Relaxed surfaces of Rh2SnAs (P21/c)

Miller indices refer to the conventional cell with roughly a = 7.4 Å, b = 6.4 Å, c = 5.7 Å, beta = 90.2°. A slab's termination, or an adsorbate's site, needn't be the most stable one. Unless it was free, the lattice is the bulk crystal's, which may come from another functional.

A (010) slab with S added as an adsorbate (As8Rh16SSn8), relaxed in RPBE with the first 23 atoms held:
33
Lattice="5.7674 0 0 0.0199 7.4996 0 0 0 26.5404" pbc="T T F"
As 1.769 6.597 5.869
Sn 1.732 2.846 6.268
Rh 0.135 5.061 6.985
Rh 0.15 0.604 7.071
Rh 2.932 0.616 7.443
Rh 2.957 5.065 7.367
Sn 4.543 2.841 7.853
As 4.624 6.543 8.386
As 1.264 0.884 9.204
Sn 1.236 4.621 9.395
Rh 2.9 2.557 10.083
Rh 2.89 6.696 10.195
Rh 5.741 2.463 10.518
Rh 5.765 6.782 10.683
Sn 4.194 4.595 11.42
As 4.026 0.946 11.579
As 1.761 6.554 12.461
Sn 1.593 2.905 12.621
Rh 0.022 0.717 13.357
Rh 0.046 5.037 13.523
Rh 2.897 0.804 13.845
Rh 2.887 4.943 13.957
Sn 4.551 2.878 14.645
As 4.514 6.618 14.854
As 1.099 0.932 15.651
Sn 1.197 4.704 16.078
Rh 2.825 2.39 16.56
Rh 2.835 6.84 16.61
Rh 5.642 6.894 16.99
Rh 5.727 2.553 17.306
Sn 3.934 4.591 17.926
As 4.002 0.904 18.177
S 1.811 2.885 18.713

A (010) slab with S added as an adsorbate (As8Rh16SSn8), relaxed in RPBE with the first 23 atoms held:
33
Lattice="5.7674 0 0 0.0199 7.4996 0 0 0 26.5404" pbc="T T F"
As 1.769 6.597 5.869
Sn 1.732 2.846 6.268
Rh 0.135 5.061 6.985
Rh 0.15 0.604 7.071
Rh 2.932 0.616 7.443
Rh 2.957 5.065 7.367
Sn 4.543 2.841 7.853
As 4.624 6.543 8.386
As 1.264 0.884 9.204
Sn 1.236 4.621 9.395
Rh 2.9 2.557 10.083
Rh 2.89 6.696 10.195
Rh 5.741 2.463 10.518
Rh 5.765 6.782 10.683
Sn 4.194 4.595 11.42
As 4.026 0.946 11.579
As 1.761 6.554 12.461
Sn 1.593 2.905 12.621
Rh 0.022 0.717 13.357
Rh 0.046 5.037 13.523
Rh 2.897 0.804 13.845
Rh 2.887 4.943 13.957
Sn 4.551 2.878 14.645
As 4.534 6.609 14.852
As 1.115 0.959 15.671
Sn 1.154 4.674 16.134
Rh 2.782 6.841 16.607
Rh 2.788 2.484 16.674
Rh 5.584 2.491 17.121
Rh 5.534 6.896 17.054
Sn 4.02 4.664 17.665
As 2.813 0.891 18.494
S 5.125 0.924 18.839

A (010) slab with CO added as an adsorbate (As8CORh16Sn8), relaxed in RPBE with the first 23 atoms held:
34
Lattice="5.7674 0 0 0.0199 7.4996 0 0 0 26.5404" pbc="T T F"
As 1.769 6.597 5.869
Sn 1.732 2.846 6.268
Rh 0.135 5.061 6.985
Rh 0.15 0.604 7.071
Rh 2.932 0.616 7.443
Rh 2.957 5.065 7.367
Sn 4.543 2.841 7.853
As 4.624 6.543 8.386
As 1.264 0.884 9.204
Sn 1.236 4.621 9.395
Rh 2.9 2.557 10.083
Rh 2.89 6.696 10.195
Rh 5.741 2.463 10.518
Rh 5.765 6.782 10.683
Sn 4.194 4.595 11.42
As 4.026 0.946 11.579
As 1.761 6.554 12.461
Sn 1.593 2.905 12.621
Rh 0.022 0.717 13.357
Rh 0.046 5.037 13.523
Rh 2.897 0.804 13.845
Rh 2.887 4.943 13.957
Sn 4.551 2.878 14.645
As 4.524 6.631 14.838
As 1.106 1.019 15.661
Sn 1.194 4.701 16.126
Rh 2.85 2.461 16.63
Rh 2.807 6.907 16.555
Rh 5.597 6.934 17.001
Rh 5.71 2.508 17.384
Sn 4.014 4.675 17.719
As 3.911 0.894 18.198
C 0.667 2.664 19.132
O 1.088 2.763 20.209

A (010) slab with CO added as an adsorbate (As8CORh16Sn8), relaxed in RPBE with the first 23 atoms held:
34
Lattice="5.7674 0 0 0.0199 7.4996 0 0 0 26.5404" pbc="T T F"
As 1.769 6.597 5.869
Sn 1.732 2.846 6.268
Rh 0.135 5.061 6.985
Rh 0.15 0.604 7.071
Rh 2.932 0.616 7.443
Rh 2.957 5.065 7.367
Sn 4.543 2.841 7.853
As 4.624 6.543 8.386
As 1.264 0.884 9.204
Sn 1.236 4.621 9.395
Rh 2.9 2.557 10.083
Rh 2.89 6.696 10.195
Rh 5.741 2.463 10.518
Rh 5.765 6.782 10.683
Sn 4.194 4.595 11.42
As 4.026 0.946 11.579
As 1.761 6.554 12.461
Sn 1.593 2.905 12.621
Rh 0.022 0.717 13.357
Rh 0.046 5.037 13.523
Rh 2.897 0.804 13.845
Rh 2.887 4.943 13.957
Sn 4.551 2.878 14.645
As 4.539 6.622 14.855
As 1.19 0.939 15.65
Sn 1.245 4.681 16.105
Rh 2.893 6.849 16.628
Rh 2.769 2.408 16.961
Rh 5.692 6.889 16.99
Rh 5.704 2.42 17.24
Sn 4.177 4.67 17.851
As 4.111 0.753 18.311
C 1.52 2.562 18.56
O 1.555 2.704 19.731
